Relaxed surfaces of La2Cu3Ir (R-3m)

Miller indices refer to the conventional cell with roughly a = 5.3 Å, c = 13.3 Å. A slab's termination, or an adsorbate's site, needn't be the most stable one. Unless it was free, the lattice is the bulk crystal's, which may come from another functional.

A (11-20) slab (30 Cu, 10 Ir and 20 La atoms), relaxed in r2SCAN:
60
Lattice="9.1779 0 0 -3.0593 8.9873 0 0 0 28.8872" pbc="T T F"
La 5.941 4.859 7.906
La 3.237 8.622 7.906
Cu 4.03 2.213 8.173
Cu 8.207 2.281 8.173
La 1.121 0.323 8.954
La 1.938 4.171 8.954
Cu 0 6.74 9.328
Cu 6.119 2.247 9.364
Ir 4.343 0.004 9.458
Ir -1.284 4.49 9.458
Cu 6.851 6.713 10.502
Cu 2.326 6.768 10.502
Cu -0.686 2.202 10.57
Cu 3.746 2.291 10.57
La 6.325 0.433 11.746
Cu 1.53 2.247 11.681
La 5.912 4.06 11.746
Ir 2.997 4.543 11.703
Cu 4.589 6.74 11.655
Ir -2.997 8.938 11.703
La 0.097 4.966 11.882
La -0.097 8.515 11.882
Cu 3.848 2.23 13.156
Cu 8.389 2.264 13.156
Cu 6.882 6.698 13.157
Cu 2.296 6.783 13.157
Ir 4.633 0.02 14.444
La 1.457 0.579 14.444
Cu 6.119 2.247 14.444
La 1.602 3.915 14.444
Ir 7.604 4.474 14.444
La 4.494 5.055 14.444
Cu 0 6.74 14.444
La 4.683 8.426 14.444
Cu 3.848 2.23 15.731
Cu 8.389 2.264 15.731
Cu 6.882 6.698 15.73
Cu 2.296 6.783 15.73
La 0.097 4.966 17.005
La -0.097 8.515 17.005
La 6.325 0.433 17.141
La 5.912 4.06 17.141
Cu 1.53 2.247 17.206
Ir 2.997 4.543 17.184
Cu 4.589 6.74 17.232
Ir -2.997 8.938 17.184
Cu -0.686 2.202 18.317
Cu 3.746 2.291 18.317
Cu 6.851 6.713 18.385
Cu 2.326 6.768 18.385
Ir 4.343 0.004 19.429
Ir -1.284 4.49 19.429
Cu 6.119 2.247 19.524
Cu 0 6.74 19.559
La 1.121 0.323 19.933
La 1.938 4.171 19.933
Cu 4.03 2.213 20.715
Cu 8.207 2.281 20.715
La 5.941 4.859 20.982
La 3.237 8.622 20.982

A (11-20) slab (15 Cu, 5 Ir and 10 La atoms), relaxed in r2SCAN with the first 12 atoms held:
30
Lattice="5.4362 0 0 0.2712 7.5866 0 0 0 27.5625" pbc="T T F"
Ir 0 0 11.794
Cu 2.718 0 11.794
La 4.134 2.814 11.794
La 1.574 4.772 11.794
Cu 1.427 1.897 13.119
Cu 4.281 5.69 13.119
La 4.156 0.979 14.444
Cu 0.136 3.793 14.444
Ir 2.854 3.793 14.444
La 1.551 6.608 14.444
Cu 1.427 1.897 15.768
Cu 4.281 5.69 15.768
Cu 1.415 2.048 8.142
Cu 4.292 5.538 8.142
La 4.097 1.211 8.587
La 1.61 6.376 8.587
Cu 0.136 3.793 9.284
Ir 2.854 3.793 9.419
Cu 1.384 1.745 10.537
Cu 4.324 5.842 10.537
La 4.169 2.683 17.022
La 1.538 4.904 17.022
Ir 0 0 17.337
Cu 2.718 0 17.304
Cu 1.387 1.779 18.534
Cu 4.32 5.807 18.534
Ir 2.854 3.793 19.329
Cu 0.136 3.793 19.446
La 4.064 1.347 20.123
La 1.643 6.239 20.123

A (10-11) slab (24 Cu, 8 Ir and 16 La atoms), relaxed in r2SCAN with the first 26 atoms held:
48
Lattice="5.4362 0 0 -0.2712 9.2539 0 0 0 33.0167" pbc="T T F"
La 1.303 2.307 12.164
La 3.885 6.934 12.164
Cu 4.009 0.796 12.725
Cu 1.156 5.423 12.725
La 3.862 3.913 13.285
La 1.009 8.54 13.285
Ir 2.583 1.593 14.897
Cu 5.301 1.593 14.897
Cu 1.156 3.906 14.897
Cu 2.447 6.22 14.897
Ir 5.165 6.22 14.897
Cu 3.738 8.533 14.897
La 3.885 3.9 16.508
La 1.031 8.527 16.508
Cu 1.156 2.389 17.069
Cu 3.738 7.016 17.069
La 3.862 0.878 17.63
La 1.009 5.505 17.63
Cu 1.156 0.872 19.241
Cu 2.447 3.186 19.241
Ir 5.165 3.186 19.241
Cu 3.738 5.499 19.241
Ir 2.311 7.813 19.241
Cu 5.029 7.813 19.241
La 3.885 0.866 20.853
La 1.031 5.493 20.853
La 1.547 5.193 8.109
La 1.285 1.89 8.647
La 4.139 7.604 8.624
Cu 4.182 3.93 8.655
Cu 1.389 8.232 8.721
Cu 4.041 2.278 10.498
Ir 0.069 0.067 10.559
Cu 2.833 0.076 10.613
Ir 2.582 4.535 10.613
Cu -0.101 4.634 10.615
Cu 1.184 6.829 10.65
Cu 3.81 3.942 21.348
Cu 0.89 8.619 21.379
La 3.614 7.074 21.908
Cu 3.685 2.505 23.371
Ir 2.417 4.88 23.444
Ir 4.75 9.125 23.426
Cu 5.067 4.758 23.455
Cu 2.14 9.135 23.532
Cu 0.835 7 23.585
La 0.954 2.252 24.129
La 3.487 6.694 25.2

A (11-23) slab (30 Cu, 10 Ir and 20 La atoms), relaxed in r2SCAN:
60
Lattice="9.1779 0 0 -3.0593 10.4331 0 0 0 27.0514" pbc="T T F"
Cu 5.89 3.367 8.218
La 5.195 6.417 8.179
La 1.939 1.63 8.336
La -0.115 6.956 8.589
La 7.493 0.832 8.875
Cu -0.915 3.879 8.995
Cu -2.259 9.108 9.097
Cu 3.66 4.087 9.19
Cu 2.141 9.219 9.195
Ir 4.455 1.502 9.318
Ir 2.84 6.652 9.321
Cu 1.353 4.54 9.982
Cu -0.051 9.839 10.134
Ir -0.024 2.57 11.03
La 6.186 3.359 11.007
La 4.718 8.355 10.974
Cu 0.729 0.119 11.138
Cu -0.756 5.325 11.212
Ir -1.416 7.805 11.173
Cu 5.38 0.124 11.317
Cu 3.849 5.345 11.365
La 2.908 2.286 11.61
La 1.538 7.515 11.627
Cu 7.634 0.749 12.248
Cu 6.188 6.008 12.375
La 1.421 4.538 13.24
La -0.063 9.681 13.286
Cu 0.723 1.426 13.483
Cu 5.323 1.43 13.5
Ir 4.589 4.037 13.526
Ir 3.059 9.253 13.526
Cu -0.723 6.648 13.568
Cu 3.855 6.643 13.552
La 7.757 3.535 13.812
La 6.182 8.826 13.765
Cu 2.99 2.066 14.676
Cu 1.544 7.324 14.803
La 7.64 0.558 15.424
La 6.269 5.788 15.441
Cu 5.329 2.729 15.687
Cu 3.798 7.95 15.734
Cu 0.756 2.749 15.84
Ir 1.416 0.269 15.878
Cu -0.729 7.955 15.913
La 2.992 4.715 16.045
Ir 0.024 5.504 16.021
La 1.4 10.152 16.077
Cu 6.169 8.668 16.918
Cu 7.825 3.534 17.069
Ir 6.338 1.422 17.731
Ir 4.723 6.572 17.733
Cu 5.517 3.987 17.862
Cu 3.978 9.288 17.856
Cu -0.8 9.399 17.954
Cu 0.915 4.195 18.056
La 1.685 7.242 18.177
La 0.115 1.118 18.463
La 7.239 6.444 18.715
Cu 3.288 4.706 18.833
La 3.983 1.657 18.872

A (02-21) slab (30 Cu, 10 Ir and 20 La atoms), relaxed in r2SCAN with the first 18 atoms held:
60
Lattice="9.4937 0 0 2.9575 10.1767 0 0 0 26.9498" pbc="T T F"
La 4.76 4.135 11.505
La 6.239 9.223 11.505
Ir 9.494 2.759 12.344
Ir 10.973 7.847 12.344
La 4.734 1.383 13.183
La 6.213 6.472 13.183
Cu 1.634 0.905 13.475
Cu 2.373 3.449 13.475
Cu 7.12 3.449 13.475
Cu 3.113 5.993 13.475
Cu 3.852 8.537 13.475
Cu 8.599 8.537 13.475
La 8.028 0.426 13.767
La 9.507 5.514 13.767
Ir 4.747 4.139 14.606
Ir 6.226 9.227 14.606
La 9.481 2.763 15.445
La 10.96 7.851 15.445
La 5.853 3.13 8.402
La 7.411 8.435 8.414
Ir 12.408 10.106 8.385
La 9.579 2.694 8.751
La 11.113 7.705 8.771
Cu 7.045 0.487 9.054
Cu 2.424 0.626 9.071
Cu 8.452 5.657 9.146
Cu 4.566 8.258 9.129
Cu 3.097 3.133 9.207
Cu 4.022 5.66 9.173
Ir 4.764 1.257 10.043
Ir 6.26 6.559 10.139
La 10.913 5.056 10.841
La 9.394 0.006 11.027
Cu 7.12 2.09 11.144
Cu 7.816 4.465 11.162
Cu 8.659 7.185 11.163
Cu 9.3 9.571 11.156
Cu 2.287 2.058 11.268
Cu 3.746 7.135 11.258
Cu 2.48 4.851 15.692
Cu 3.939 9.928 15.681
Cu 6.42 2.415 15.794
Cu 7.06 4.801 15.787
Cu 7.903 7.521 15.788
Cu 8.6 9.896 15.805
La 3.368 1.803 15.923
La 4.806 6.93 16.109
Ir 9.459 5.427 16.81
Ir 7.998 0.552 16.907
Cu 3.129 8.853 17.743
Cu 1.66 3.728 17.82
Cu 2.204 6.326 17.777
Cu 7.267 6.329 17.804
Cu 0.844 1.183 17.879
Cu 5.716 1.322 17.896
La 4.607 4.281 18.178
La 6.141 9.292 18.199
La 8.308 3.551 18.536
La 9.867 8.856 18.548
Ir 3.312 1.88 18.565

A (10-17) slab (36 Cu, 12 Ir and 24 La atoms), relaxed in r2SCAN with the first 30 atoms held:
72
Lattice="10.5978 0 0 -2.6494 11.6123 0 0 0 26.2949" pbc="T T F"
La 2.649 6.167 11.2
La 7.948 6.167 11.2
Cu 2.649 11.071 11.372
Cu 7.948 11.071 11.372
La 0 4.364 11.543
La 5.299 4.364 11.543
Cu 1.325 1.575 12.26
Cu 3.974 1.575 12.26
Cu 6.624 1.575 12.26
Cu 9.273 1.575 12.26
Ir 0 7.381 12.26
Ir 5.299 7.381 12.26
La 0 10.398 12.976
La 5.299 10.398 12.976
Cu 2.649 3.69 13.147
Cu 7.948 3.69 13.147
La 2.649 8.595 13.319
La 7.948 8.595 13.319
Ir 0 0 14.035
Ir 5.299 0 14.035
Cu -1.325 5.806 14.035
Cu 1.325 5.806 14.035
Cu 3.974 5.806 14.035
Cu 6.624 5.806 14.035
La 0 3.017 14.752
La 5.299 3.017 14.752
Cu 0 7.922 14.923
Cu 5.299 7.922 14.923
La 2.649 1.214 15.095
La 7.948 1.214 15.095
La 7.85 7.723 7.959
La 2.754 7.757 7.956
Cu 7.958 2.757 8.247
La -0.004 10.475 8.369
La 5.302 11.135 8.678
Cu 3.948 4.82 8.928
Cu 6.598 4.789 8.878
Cu 9.293 4.811 8.883
Cu 1.347 4.851 8.932
Ir 2.647 10.397 8.936
Ir 7.947 10.392 8.938
La 0.245 1.787 9.272
La 5.069 1.785 9.279
Cu -0.01 6.941 9.48
Cu 5.307 6.869 9.574
Ir 2.646 3.091 10.51
Cu -1.335 8.833 10.541
Cu 1.336 8.83 10.544
Cu 4.014 8.856 10.514
Cu 6.58 8.855 10.507
Ir 7.949 3.113 10.629
Ir 2.648 4.267 15.665
Ir 7.952 4.29 15.785
Cu 1.369 10.139 15.787
Cu 3.935 10.137 15.781
Cu -1.315 10.16 15.754
Cu 6.612 10.163 15.751
Cu 5.29 0.512 16.721
Cu 0.01 0.439 16.815
La -0.245 5.594 17.023
La 5.529 5.596 17.016
Cu 9.251 2.53 17.363
Cu 1.305 2.57 17.411
Cu 4 2.592 17.417
Cu 6.65 2.561 17.367
Ir 0.001 8.601 17.357
Ir 5.302 8.596 17.359
La 2.646 7.858 17.617
La 7.953 8.518 17.926
Cu 2.64 4.623 18.048
La 5.194 11.236 18.339
La 0.098 11.27 18.336

A (01-12) slab (24 Cu, 8 Ir and 16 La atoms), relaxed in r2SCAN:
48
Lattice="5.2989 0 0 0 10.8724 0 0 0 30.8133" pbc="T T F"
Cu 1.321 6.716 8.201
Cu 3.978 6.716 8.201
La 0 9.363 8.435
La 0 3.93 8.613
Ir 2.649 8.36 9.738
Cu 2.649 0.051 9.754
Cu 2.649 5.318 9.779
Ir 2.649 2.702 9.942
La 0 1.407 10.604
La 0 6.934 10.71
Cu 1.259 4.237 11.608
Cu 4.04 4.237 11.608
Cu 1.279 9.68 11.574
Cu 4.019 9.68 11.574
La 2.649 1.539 12.535
La 2.649 6.932 12.499
Ir 0 0.256 13.499
Cu 0 2.948 13.508
Cu 0 8.398 13.536
Ir 0 5.683 13.552
La 2.649 9.8 14.437
La 2.649 4.424 14.466
Cu 1.324 1.688 15.41
Cu 3.975 1.688 15.41
Cu 1.326 7.144 15.403
Cu 3.973 7.144 15.403
La 0 4.408 16.347
La 0 9.905 16.376
Cu 2.649 0.434 17.277
Ir 2.649 3.149 17.262
Cu 2.649 5.884 17.305
Ir 2.649 8.577 17.315
La 0 1.9 18.315
La 0 7.293 18.278
Cu 1.391 4.595 19.206
Cu 3.908 4.595 19.206
Cu 1.37 10.025 19.239
Cu 3.929 10.025 19.239
La 2.649 1.899 20.103
La 2.649 7.425 20.209
Ir 0 6.13 20.872
Cu 0 3.515 21.035
Ir 0 0.472 21.075
Cu 0 8.782 21.059
La 2.649 4.902 22.201
La 2.649 10.342 22.378
Cu 1.328 2.117 22.612
Cu 3.97 2.117 22.612

A (21-31) slab (36 Cu, 12 Ir and 24 La atoms), relaxed in r2SCAN with the first 30 atoms held:
72
Lattice="10.8724 0 0 -2.3113 11.6843 0 0 0 25.9617" pbc="T T F"
La -1.009 8.943 11.039
La 4.427 8.943 11.039
Cu 1.427 2.148 11.261
Cu 6.863 2.148 11.261
La 1.551 7.036 11.483
La 6.987 7.036 11.483
Cu 0.136 4.295 12.121
Ir 2.854 4.295 12.121
Cu 5.572 4.295 12.121
Ir 8.29 4.295 12.121
Cu 1.698 10.137 12.121
Cu 7.134 10.137 12.121
La 4.156 1.554 12.759
La 9.592 1.554 12.759
Cu -1.156 6.443 12.981
Cu 4.281 6.443 12.981
La -1.031 11.331 13.203
La 4.405 11.331 13.203
Cu 1.427 2.748 13.841
Cu 6.863 2.748 13.841
Ir 0.271 8.591 13.841
Cu 2.989 8.591 13.841
Ir 5.707 8.591 13.841
Cu 8.425 8.591 13.841
La 1.574 5.85 14.479
La 7.01 5.85 14.479
Cu 1.698 10.738 14.701
Cu 7.134 10.738 14.701
La 4.134 3.942 14.923
La 9.57 3.942 14.923
La 4.606 10.047 7.883
La -0.781 10.05 7.898
Cu 4.434 5.475 8.186
Cu 2.955 7.432 8.809
Cu 1.703 1.374 8.914
Cu 7.11 1.366 8.919
Cu 8.42 7.433 8.873
Ir 5.64 7.646 8.932
La 9.871 1.838 8.963
La 4.435 2.055 8.979
Ir 0.2 7.631 8.988
La 7.156 4.541 9.326
La 1.678 4.57 9.307
Cu 1.826 9.566 9.482
Cu 7.251 9.575 9.453
Ir -2.157 11.488 10.324
Ir 3.265 11.504 10.325
Cu 9.739 5.719 10.407
Cu 0.576 11.524 10.379
Cu 5.976 11.504 10.399
Cu 4.298 5.722 10.525
Cu -1.173 7.164 15.437
Ir -0.14 1.382 15.637
Cu 2.548 1.362 15.582
Ir 5.281 1.398 15.637
Cu 8.021 1.382 15.563
Cu 4.258 7.167 15.554
Cu 1.299 3.319 16.479
Cu 6.747 3.311 16.509
La 6.841 8.345 16.636
La 1.447 8.316 16.654
Ir 8.357 5.24 17.03
Ir 2.925 5.255 16.974
La -1.31 10.83 16.983
La 4.126 11.048 16.999
Cu 1.422 11.511 17.048
Cu 6.887 11.52 17.043
Cu 5.577 5.453 17.089
Cu 0.17 5.454 17.152
Cu -1.309 7.411 17.776
La 3.906 2.835 18.064
La 9.392 2.839 18.079

A (01-15) slab (30 Cu, 10 Ir and 20 La atoms), relaxed in r2SCAN:
60
Lattice="9.2579 0 0 -3.0329 10.1545 0 0 0 27.2633" pbc="T T F"
Cu 2.308 3.451 8.144
La 7.014 2.127 8.452
La 5.453 7.153 8.489
La 3.828 0.918 8.64
La 2.222 6.373 8.829
Cu 0.866 1.643 9.138
Cu 0.105 4.148 9.139
Ir 4.66 4.056 9.155
Cu -0.802 6.733 9.225
Cu -1.531 9.188 9.216
Ir 3.201 9.36 9.243
Cu 7.078 4.837 10.083
Cu 5.573 10.009 10.147
La 1.121 8.681 10.932
La 2.725 3.517 10.967
Cu 4.919 5.681 11.236
Ir 1.897 0.571 11.345
Cu 6.439 0.657 11.331
Cu 5.737 3.017 11.282
Ir 0.366 5.626 11.31
Cu 4.208 8.064 11.278
La -0.393 2.625 11.64
La -1.975 7.735 11.668
Cu 2.658 6.325 12.411
Cu 4.193 1.246 12.472
La 7.273 4.92 13.208
La 5.727 10.032 13.27
Ir 6.545 1.993 13.643
Cu 1.156 4.493 13.632
Cu 0.408 7.038 13.597
Ir 5.025 6.993 13.62
Cu -0.36 9.57 13.632
Cu 1.905 1.948 13.666
La 2.81 9.109 13.993
La 4.297 4.066 14.055
Cu -1.88 7.74 14.792
Cu -0.346 2.661 14.852
La 4.288 1.251 15.595
La 2.706 6.361 15.624
Cu 5.132 8.329 15.932
Ir 0.415 8.415 15.918
Cu 7.362 0.922 15.985
Cu 6.652 3.305 16.028
Ir 1.947 3.36 15.953
Cu 5.834 5.969 15.982
La 1.192 0.305 16.331
La -0.412 5.469 16.297
Cu 2.965 9.132 17.116
Cu 4.492 4.149 17.18
Cu 3.115 2.253 18.038
Ir 5.337 9.78 18.02
Cu 0.811 9.952 18.048
Cu 2.208 4.838 18.124
Ir 6.91 4.93 18.109
Cu 1.446 7.343 18.125
La 0.091 2.613 18.435
La -1.516 8.068 18.623
La 6.117 1.833 18.775
La 4.557 6.859 18.811
Cu 0.004 5.535 19.12

A (10-14) slab (30 Cu, 10 Ir and 20 La atoms), relaxed in r2SCAN with the first 20 atoms held:
60
Lattice="7.5915 0 0 0 10.5978 0 0 0 29.31" pbc="T T F"
La 4.826 0 13.253
Cu 1.946 1.325 13.297
La 6.659 2.649 13.341
Cu 1.946 3.974 13.297
La 4.826 5.299 13.253
Cu 1.946 6.624 13.297
La 6.659 7.948 13.341
Cu 1.946 9.273 13.297
Ir 0 0 14.655
Cu 3.796 2.649 14.655
Ir 0 5.299 14.655
Cu 3.796 7.948 14.655
Cu 5.645 1.325 16.013
La 0.933 2.649 15.969
Cu 5.645 3.974 16.013
Cu 5.645 6.624 16.013
La 0.933 7.948 15.969
Cu 5.645 9.273 16.013
La 2.766 0 16.057
La 2.766 5.299 16.057
La 5.77 0.362 7.913
La 7.131 7.444 7.912
Cu 2.453 1.163 8.143
Cu 2.421 9.277 8.21
La 3.431 5.396 9.319
Cu 4.328 8.227 9.299
Ir 0.369 10.443 9.258
Cu 4.173 2.545 9.389
Ir 0.299 5.545 9.536
La 0.999 2.907 10.062
Cu 6.004 1.345 10.648
Cu 5.845 4.027 10.607
Cu 5.833 6.677 10.637
Cu 6.036 9.316 10.602
La 3.082 0.182 10.67
La 1.415 7.853 10.712
Cu 0.16 0.034 11.968
Ir 3.877 2.753 11.973
Ir 3.966 7.939 11.988
Cu 0.13 5.286 12.067
Ir 3.783 2.654 17.28
Cu 7.505 5.314 17.304
Ir 3.628 7.947 17.303
Cu 7.501 10.589 17.304
Cu 1.933 1.377 18.642
Cu 1.933 3.939 18.644
Cu 1.736 6.514 18.651
Cu 1.735 9.395 18.653
La 4.786 5.781 18.843
La 4.787 10.13 18.839
La 6.631 2.663 18.897
Ir 7.432 0.057 19.947
Cu 3.692 2.66 19.935
Ir 7.436 5.26 19.952
Cu 3.001 7.955 20.13
La 7.401 7.956 20.595
Cu 5.511 1.361 21.143
Cu 5.51 3.958 21.147
La 2.089 0.441 21.344
La 2.096 4.882 21.352
